Relaxed structures from a DFT study of Zn on Ga's site at the Ga core of the 30° Shockley partial in GaAs (F-43m)

They can include metastable forms and reference structures, such as a clean host or a free molecule. Learned potentials proposed many of the starting structures, and made any amorphous part.

The defect in the dipole's cell (As288Ga287Zn, charge +1), relaxed in r2SCAN:
576
Lattice="21.4436 -19.6645 0.9696 20.3312 19.6645 -0.8532 0 0 16.0337" pbc="T T T"
As 12.494 9.402 -0.356
Ga 28.723 10.223 -0.291
As 17.197 6.132 -0.181
Ga 26.454 6.944 -0.193
As 19.488 9.395 -0.166
As 26.425 9.392 -0.207
Ga 14.827 10.214 -0.237
Ga 21.803 10.208 -0.158
As 14.852 12.677 -0.217
Ga 24.113 13.478 -0.156
As 21.913 2.851 -0.06
Ga 17.263 3.681 -0.112
Ga 24.214 3.671 -0.079
As 24.151 6.122 -0.144
Ga 19.516 6.942 -0.147
As 21.803 12.663 -0.13
Ga 17.183 13.488 -0.143
As 17.245 15.946 -0.068
As 24.134 15.932 -0.086
Ga 19.577 16.78 -0.036
As 12.972 -0.456 0.143
As 19.731 -0.415 0.073
Ga 15.218 0.414 0.057
Ga 22.034 0.4 0.058
Ga 12.989 -2.917 0.287
Ga 26.849 -2.871 0.261
As 29.288 -6.949 0.413
As 31.635 -3.605 0.422
Ga 10.73 -6.303 0.465
Ga 31.617 -6.087 0.508
As 10.758 -3.895 0.472
As 8.392 -7.008 0.59
Ga 6.098 -2.901 0.712
Ga 33.991 -2.805 0.84
As 6.137 -0.427 0.85
Ga 3.899 0.443 0.952
As 41.204 -0.42 1.073
Ga 38.912 0.417 1.123
As 34.137 -0.353 1.215
As 4.22 2.884 1.194
Ga 6.582 3.684 1.262
As 6.637 6.141 1.368
Ga 34.484 3.753 1.486
As 34.527 6.194 1.525
Ga 8.982 6.923 1.559
Ga 11.327 10.245 1.623
As 11.428 2.807 1.683
As 32.182 3.009 1.677
As 13.69 6.128 1.724
Ga 29.896 7.021 1.688
As 29.887 9.454 1.7
As 9.581 -0.622 1.76
Ga 13.744 3.672 1.801
As 27.617 6.143 1.805
Ga 16.018 6.943 1.807
As 16.001 9.4 1.78
As 22.96 9.39 1.843
Ga 18.325 10.212 1.835
Ga 25.268 10.205 1.806
As 25.261 12.655 1.831
As 18.436 2.857 1.918
As 25.379 2.856 1.931
Ga 20.747 3.672 1.932
Ga 27.671 3.688 1.873
As 20.68 6.124 1.867
Ga 22.991 6.938 1.86
As 18.338 12.669 1.863
Ga 20.658 13.487 1.884
Ga 23.023 16.775 1.946
As 30.026 -0.413 2.01
As 20.707 15.944 1.96
As 16.284 -0.413 2.119
As 23.204 -0.423 2.076
Ga 11.766 0.395 2.075
Ga 18.584 0.409 2.079
Ga 25.493 0.404 2.055
As 18.727 -16.786 2.187
Ga 21.041 -15.955 2.16
As 21.106 -13.501 2.242
As 21.041 -3.686 2.199
Ga 16.413 -2.865 2.22
Ga 23.352 -2.874 2.207
Ga 16.499 -12.662 2.301
Ga 23.427 -12.685 2.256
As 16.502 -10.214 2.329
As 23.449 -10.229 2.289
Ga 18.812 -9.402 2.287
Ga 25.773 -9.419 2.335
As 18.789 -6.951 2.274
As 25.764 -6.962 2.313
Ga 14.158 -6.152 2.35
Ga 21.1 -6.139 2.262
As 14.119 -3.7 2.306
As 28.046 -3.687 2.303
Ga 30.363 -2.831 2.344
Ga 28.088 -6.145 2.388
Ga 9.555 -3.009 2.404
Ga 32.157 0.663 2.359
As 30.449 -10.265 2.489
Ga 11.875 -9.429 2.465
As 11.862 -6.989 2.493
As 32.792 -6.943 2.544
Ga 7.232 -6.2 2.61
Ga 35.132 -6.153 2.745
As 7.249 -3.756 2.663
Ga 7.49 0.413 2.739
As 35.188 -3.692 2.817
Ga 37.544 -2.889 2.914
As 2.829 -0.425 2.959
Ga 0.547 0.423 3.007
As 37.781 -0.433 3.112
Ga 35.502 0.377 3.176
As 7.795 2.825 3.256
As 35.618 2.862 3.435
Ga 33.379 7 3.549
Ga 10.17 3.582 3.609
As 10.164 6.067 3.596
Ga 31.081 3.858 3.694
As 31.051 6.271 3.683
Ga 12.493 6.925 3.702
As 12.495 9.4 3.652
Ga 28.731 10.236 3.723
As 14.929 2.854 3.849
As 17.191 6.125 3.829
Ga 26.459 6.955 3.812
As 19.488 9.395 3.843
As 26.429 9.404 3.802
Ga 14.827 10.213 3.771
As 14.848 12.676 3.79
As 21.919 2.854 3.949
As 28.844 2.866 3.862
Ga 17.255 3.671 3.901
Ga 24.219 3.675 3.927
As 24.157 6.127 3.865
Ga 19.511 6.94 3.863
Ga 21.805 10.212 3.85
As 21.814 12.669 3.878
Ga 17.179 13.484 3.869
Ga 24.127 13.489 3.853
As 17.236 15.942 3.949
As 24.177 15.947 3.921
Ga 28.916 0.389 4.034
Ga 19.564 16.774 3.977
As 19.769 -0.416 4.081
As 26.634 -0.422 4.09
Ga 15.06 0.41 4.091
Ga 22.062 0.405 4.072
As 22.185 -16.782 4.156
Ga 17.58 -15.955 4.209
Ga 24.514 -15.952 4.174
As 17.58 -3.687 4.222
As 24.531 -3.693 4.233
Ga 19.882 -2.867 4.195
As 12.735 -0.434 4.198
As 17.641 -13.498 4.286
As 24.585 -13.498 4.263
Ga 19.953 -12.679 4.255
Ga 26.917 -12.688 4.331
As 19.967 -10.223 4.288
Ga 15.351 -9.405 4.345
Ga 22.283 -9.41 4.289
As 15.329 -6.958 4.338
As 22.266 -6.955 4.275
Ga 17.633 -6.138 4.28
Ga 24.586 -6.147 4.302
Ga 12.941 -2.882 4.299
Ga 26.846 -2.869 4.271
As 13.051 -10.232 4.432
As 26.95 -10.226 4.353
As 29.297 -6.94 4.416
As 31.658 -3.588 4.412
Ga 29.285 -9.414 4.465
Ga 10.67 -6.135 4.484
Ga 31.626 -6.076 4.508
As 10.637 -3.658 4.497
As 8.381 -6.984 4.603
Ga 6.166 -2.903 4.716
Ga 34.041 -2.854 4.827
As 6.41 -0.439 4.811
Ga 4.083 0.416 4.928
Ga 32.261 0.658 4.856
As 41.163 -0.425 5.102
As 34.39 -0.431 5.211
Ga 38.886 0.421 5.155
As 4.247 2.873 5.193
Ga 6.596 3.674 5.256
As 6.646 6.136 5.364
Ga 34.519 3.77 5.457
As 34.541 6.206 5.53
As 32.24 2.984 5.637
Ga 8.987 6.924 5.56
Ga 11.328 10.246 5.628
As 11.386 2.784 5.715
As 13.677 6.111 5.737
Ga 29.899 7.016 5.708
As 29.889 9.45 5.715
Ga 13.724 3.648 5.819
Ga 27.671 3.69 5.842
As 27.618 6.144 5.81
Ga 16.009 6.934 5.816
As 15.997 9.393 5.788
Ga 18.323 10.208 5.843
Ga 25.265 10.201 5.816
As 25.254 12.65 5.847
As 18.44 2.858 5.924
As 25.381 2.857 5.94
Ga 20.749 3.673 5.939
As 20.68 6.125 5.875
Ga 22.991 6.938 5.866
As 22.958 9.389 5.852
As 18.339 12.666 5.871
Ga 20.66 13.487 5.89
Ga 23.029 16.782 5.943
As 30.268 -0.346 6
As 20.712 15.944 5.963
As 16.304 -0.42 6.067
As 23.212 -0.42 6.102
Ga 18.595 0.409 6.055
Ga 25.506 0.406 6.083
As 18.723 -16.782 6.195
Ga 21.039 -15.95 6.17
As 21.046 -3.683 6.214
Ga 16.413 -2.871 6.213
Ga 23.358 -2.871 6.219
As 21.105 -13.496 6.251
Ga 16.512 -12.655 6.305
Ga 23.425 -12.674 6.266
As 16.508 -10.208 6.341
As 23.452 -10.219 6.297
Ga 18.817 -9.398 6.298
Ga 25.779 -9.408 6.345
As 18.791 -6.947 6.288
As 25.777 -6.949 6.321
Ga 14.162 -6.157 6.343
Ga 21.104 -6.136 6.274
As 14.12 -3.706 6.284
As 28.078 -3.664 6.302
Ga 30.399 -2.789 6.33
Ga 11.626 0.384 6.272
Ga 11.877 -9.436 6.434
As 11.865 -6.997 6.433
Ga 28.106 -6.128 6.392
As 30.45 -10.264 6.494
As 32.791 -6.941 6.549
Ga 7.225 -6.21 6.633
Ga 9.521 -3.007 6.622
As 7.223 -3.771 6.711
Ga 35.134 -6.167 6.761
As 35.189 -3.707 6.838
Ga 37.539 -2.888 6.934
As 2.864 -0.416 6.905
Ga 7.347 0.433 6.941
Ga 0.574 0.423 6.977
As 37.758 -0.427 7.159
Ga 35.497 0.456 7.208
As 9.515 -0.614 7.252
As 7.757 2.852 7.284
As 35.625 2.907 7.439
Ga 10.148 3.6 7.631
As 10.154 6.079 7.607
Ga 33.381 7.012 7.551
Ga 31.079 3.766 7.65
As 31.075 6.206 7.679
Ga 12.488 6.929 7.711
As 12.493 9.403 7.66
Ga 28.722 10.224 7.734
As 17.195 6.133 7.837
Ga 26.454 6.942 7.82
As 26.425 9.391 7.811
Ga 14.828 10.209 7.781
As 14.853 12.671 7.803
As 14.949 2.852 7.856
As 28.825 2.893 7.864
Ga 17.261 3.683 7.906
Ga 24.216 3.673 7.933
As 24.151 6.124 7.874
Ga 19.514 6.943 7.87
As 19.486 9.396 7.853
Ga 21.802 10.209 7.859
As 21.802 12.663 7.889
Ga 17.184 13.485 7.878
Ga 24.112 13.479 7.863
As 24.134 15.933 7.934
Ga 29.029 0.452 7.973
As 21.915 2.852 7.957
As 17.247 15.944 7.959
Ga 19.579 16.778 7.986
As 19.733 -0.413 8.094
As 26.735 -0.411 8.081
Ga 15.215 0.414 8.075
Ga 22.036 0.401 8.083
As 22.191 -16.782 8.159
Ga 24.522 -15.955 8.174
Ga 17.603 -15.945 8.222
As 17.565 -3.681 8.231
As 24.553 -3.681 8.24
Ga 19.87 -2.864 8.203
As 12.969 -0.456 8.16
As 17.647 -13.491 8.296
As 24.588 -13.5 8.263
Ga 19.96 -12.673 8.265
Ga 26.923 -12.698 8.333
As 19.974 -10.219 8.297
Ga 22.291 -9.404 8.299
As 15.315 -6.952 8.349
As 22.278 -6.949 8.283
Ga 17.623 -6.134 8.29
Ga 24.599 -6.137 8.309
Ga 12.987 -2.917 8.304
Ga 26.876 -2.864 8.274
As 13.031 -10.208 8.439
As 26.951 -10.233 8.36
Ga 15.342 -9.402 8.353
As 29.294 -6.944 8.425
As 31.637 -3.604 8.418
Ga 29.284 -9.42 8.472
Ga 10.729 -6.302 8.483
Ga 31.623 -6.092 8.519
As 10.756 -3.894 8.49
As 8.391 -7.007 8.611
Ga 6.097 -2.9 8.732
Ga 34 -2.889 8.832
As 6.136 -0.426 8.87
Ga 3.898 0.443 8.974
As 41.216 -0.422 9.105
As 34.292 -0.425 9.167
Ga 38.931 0.421 9.163
As 4.218 2.884 9.213
Ga 6.581 3.684 9.28
As 6.636 6.141 9.385
Ga 34.548 3.778 9.48
As 34.537 6.21 9.535
Ga 32.224 0.665 9.623
Ga 8.981 6.923 9.576
Ga 11.326 10.243 9.639
As 11.427 2.807 9.7
As 32.227 3.047 9.689
As 13.689 6.128 9.741
Ga 29.91 6.995 9.7
As 29.894 9.433 9.715
As 9.58 -0.621 9.778
Ga 13.743 3.673 9.818
As 27.621 6.142 9.818
Ga 16.016 6.944 9.826
As 15.999 9.401 9.801
Ga 25.267 10.204 9.823
As 25.261 12.655 9.848
As 18.434 2.857 9.934
As 25.382 2.855 9.943
Ga 20.745 3.673 9.947
Ga 27.667 3.692 9.876
As 20.679 6.125 9.884
Ga 22.989 6.939 9.876
As 22.959 9.391 9.86
Ga 18.324 10.212 9.854
As 18.337 12.669 9.884
Ga 20.657 13.487 9.904
As 20.706 15.943 9.982
Ga 23.023 16.775 9.967
As 16.28 -0.414 10.135
As 23.236 -0.418 10.086
As 30.141 -0.406 10.09
Ga 11.765 0.395 10.093
Ga 18.578 0.409 10.095
Ga 25.539 0.404 10.064
As 18.732 -16.781 10.209
Ga 21.048 -15.952 10.18
As 21.05 -3.682 10.214
Ga 16.411 -2.866 10.236
Ga 23.363 -2.869 10.222
As 21.109 -13.497 10.26
Ga 16.514 -12.655 10.315
Ga 23.431 -12.681 10.274
As 16.507 -10.209 10.344
As 23.454 -10.224 10.305
Ga 18.817 -9.398 10.303
As 25.775 -6.952 10.33
As 18.793 -6.947 10.29
Ga 21.106 -6.134 10.277
As 14.118 -3.702 10.323
As 28.075 -3.672 10.321
Ga 25.779 -9.413 10.352
Ga 14.157 -6.155 10.366
Ga 28.103 -6.137 10.405
Ga 9.555 -3.009 10.421
Ga 30.416 -2.862 10.383
As 30.447 -10.265 10.505
Ga 11.876 -9.435 10.478
As 11.862 -6.994 10.508
As 32.787 -6.944 10.563
Ga 7.231 -6.199 10.628
As 7.249 -3.756 10.681
Ga 35.13 -6.165 10.765
As 35.179 -3.703 10.843
Ga 7.491 0.414 10.757
Ga 37.529 -2.887 10.934
As 2.828 -0.425 10.983
Ga 0.546 0.422 11.039
As 37.732 -0.422 11.13
Ga 35.466 0.456 11.231
As 7.795 2.826 11.273
As 35.615 2.911 11.47
Ga 10.17 3.583 11.626
As 10.163 6.068 11.613
Ga 33.385 6.992 11.57
Ga 31.052 3.799 11.749
As 31.065 6.224 11.692
Ga 12.492 6.926 11.72
As 12.493 9.401 11.67
Ga 28.734 10.228 11.734
As 17.19 6.125 11.846
Ga 26.459 6.953 11.828
As 26.431 9.402 11.816
Ga 14.824 10.217 11.792
As 14.842 12.682 11.817
As 14.928 2.853 11.866
As 28.811 2.877 11.887
Ga 17.254 3.671 11.917
Ga 24.217 3.675 11.94
As 24.157 6.127 11.879
Ga 19.511 6.939 11.88
As 19.488 9.394 11.86
Ga 21.805 10.211 11.868
As 21.814 12.668 11.896
Ga 17.174 13.49 11.887
Ga 24.128 13.488 11.869
As 24.178 15.946 11.939
As 21.918 2.854 11.961
As 17.225 15.949 11.969
Ga 19.556 16.776 11.996
As 19.771 -0.417 12.089
As 26.685 -0.421 12.098
Ga 15.059 0.41 12.108
Ga 22.065 0.404 12.073
Ga 28.968 0.432 12.109
As 22.184 -16.782 12.178
Ga 24.514 -15.953 12.193
Ga 17.596 -15.945 12.234
As 17.58 -3.688 12.236
As 24.542 -3.688 12.248
Ga 19.882 -2.868 12.208
As 12.734 -0.435 12.215
As 17.644 -13.49 12.307
As 24.583 -13.499 12.281
Ga 19.957 -12.675 12.273
Ga 26.916 -12.69 12.348
As 19.969 -10.22 12.305
Ga 22.286 -9.407 12.306
As 22.27 -6.952 12.29
Ga 17.633 -6.139 12.296
Ga 24.591 -6.144 12.318
Ga 12.941 -2.883 12.315
Ga 26.862 -2.873 12.292
As 13.049 -10.239 12.447
As 26.948 -10.229 12.371
Ga 15.351 -9.408 12.362
As 15.328 -6.961 12.354
As 29.292 -6.946 12.438
Ga 29.282 -9.419 12.483
Ga 10.67 -6.139 12.5
Ga 31.622 -6.092 12.535
As 10.637 -3.661 12.513
As 31.651 -3.609 12.46
As 8.383 -6.99 12.617
Ga 6.167 -2.902 12.733
Ga 34.025 -2.849 12.847
As 6.413 -0.439 12.828
Ga 4.087 0.416 12.946
As 41.131 -0.422 13.121
As 34.258 -0.414 13.157
Ga 38.841 0.42 13.186
As 4.248 2.872 13.211
Ga 6.597 3.674 13.273
As 6.646 6.135 13.381
Ga 34.502 3.794 13.511
As 34.54 6.223 13.559
Ga 8.986 6.924 13.577
Ga 11.327 10.245 13.648
Zn 32.207 0.657 13.665
As 11.387 2.784 13.731
As 32.222 3.024 13.704
Ga 29.906 7 13.722
As 29.891 9.437 13.723
Ga 13.725 3.648 13.836
As 13.678 6.111 13.754
As 27.616 6.146 13.827
Ga 16.009 6.935 13.833
As 15.996 9.394 13.806
Ga 25.266 10.199 13.832
As 18.441 2.857 13.939
Ga 27.653 3.697 13.892
As 20.682 6.123 13.89
Ga 22.992 6.936 13.883
As 22.959 9.388 13.868
Ga 18.322 10.209 13.859
As 25.256 12.648 13.862
As 18.338 12.667 13.885
Ga 20.659 13.488 13.905
As 25.369 2.854 13.953
Ga 20.75 3.672 13.954
As 20.711 15.944 13.976
Ga 23.029 16.781 13.958
As 16.306 -0.42 14.081
As 23.204 -0.423 14.101
As 30.147 -0.408 14.115
Ga 18.597 0.408 14.066
Ga 25.495 0.401 14.08
As 18.714 -16.785 14.223
Ga 21.033 -15.954 14.191
As 21.044 -3.685 14.227
Ga 16.413 -2.871 14.229
Ga 23.355 -2.873 14.232
As 21.1 -13.5 14.27
Ga 23.42 -12.68 14.284
Ga 16.513 -12.649 14.329
As 23.446 -10.225 14.314
Ga 18.817 -9.396 14.316
As 25.765 -6.962 14.34
As 18.791 -6.946 14.304
Ga 21.103 -6.137 14.289
As 14.121 -3.707 14.3
As 28.055 -3.69 14.332
Ga 11.628 0.383 14.289
As 16.508 -10.204 14.36
Ga 25.772 -9.418 14.363
As 11.865 -7.001 14.448
Ga 14.162 -6.159 14.359
Ga 28.09 -6.147 14.416
Ga 30.374 -2.838 14.387
As 30.449 -10.265 14.512
Ga 11.876 -9.441 14.452
As 32.787 -6.944 14.575
Ga 7.226 -6.212 14.646
Ga 9.523 -3.008 14.638
As 7.224 -3.773 14.726
Ga 35.123 -6.146 14.784
As 35.164 -3.682 14.873
As 2.86 -0.416 14.917
Ga 37.516 -2.878 14.953
Ga 0.568 0.421 14.987
Ga 7.351 0.434 14.957
As 37.67 -0.415 15.177
Ga 35.367 0.44 15.246
As 9.517 -0.615 15.268
As 7.759 2.852 15.301
As 35.596 2.897 15.476
Ga 10.149 3.601 15.648
As 10.155 6.079 15.624
Ga 33.368 7.013 15.585
Ga 31.06 3.783 15.716
As 31.058 6.22 15.713
Ga 12.489 6.929 15.729
As 14.951 2.852 15.873
As 28.806 2.884 15.888
Ga 28.915 0.432 16.026
As 26.645 -0.422 16.1
As 22.19 -16.784 16.175
Ga 17.575 -15.954 16.245
Ga 24.521 -15.956 16.19
As 17.564 -3.682 16.247
Ga 19.87 -2.865 16.218
As 17.638 -13.498 16.317
As 24.586 -13.502 16.28
Ga 19.95 -12.68 16.284
Ga 26.921 -12.701 16.35
As 19.967 -10.225 16.314
Ga 22.284 -9.411 16.317
As 22.268 -6.957 16.3
Ga 17.622 -6.134 16.307
Ga 24.586 -6.147 16.328
As 24.533 -3.693 16.257
As 26.949 -10.237 16.377
Ga 15.339 -9.401 16.373
As 15.314 -6.952 16.366
As 13.028 -10.206 16.461
Ga 29.281 -9.423 16.491
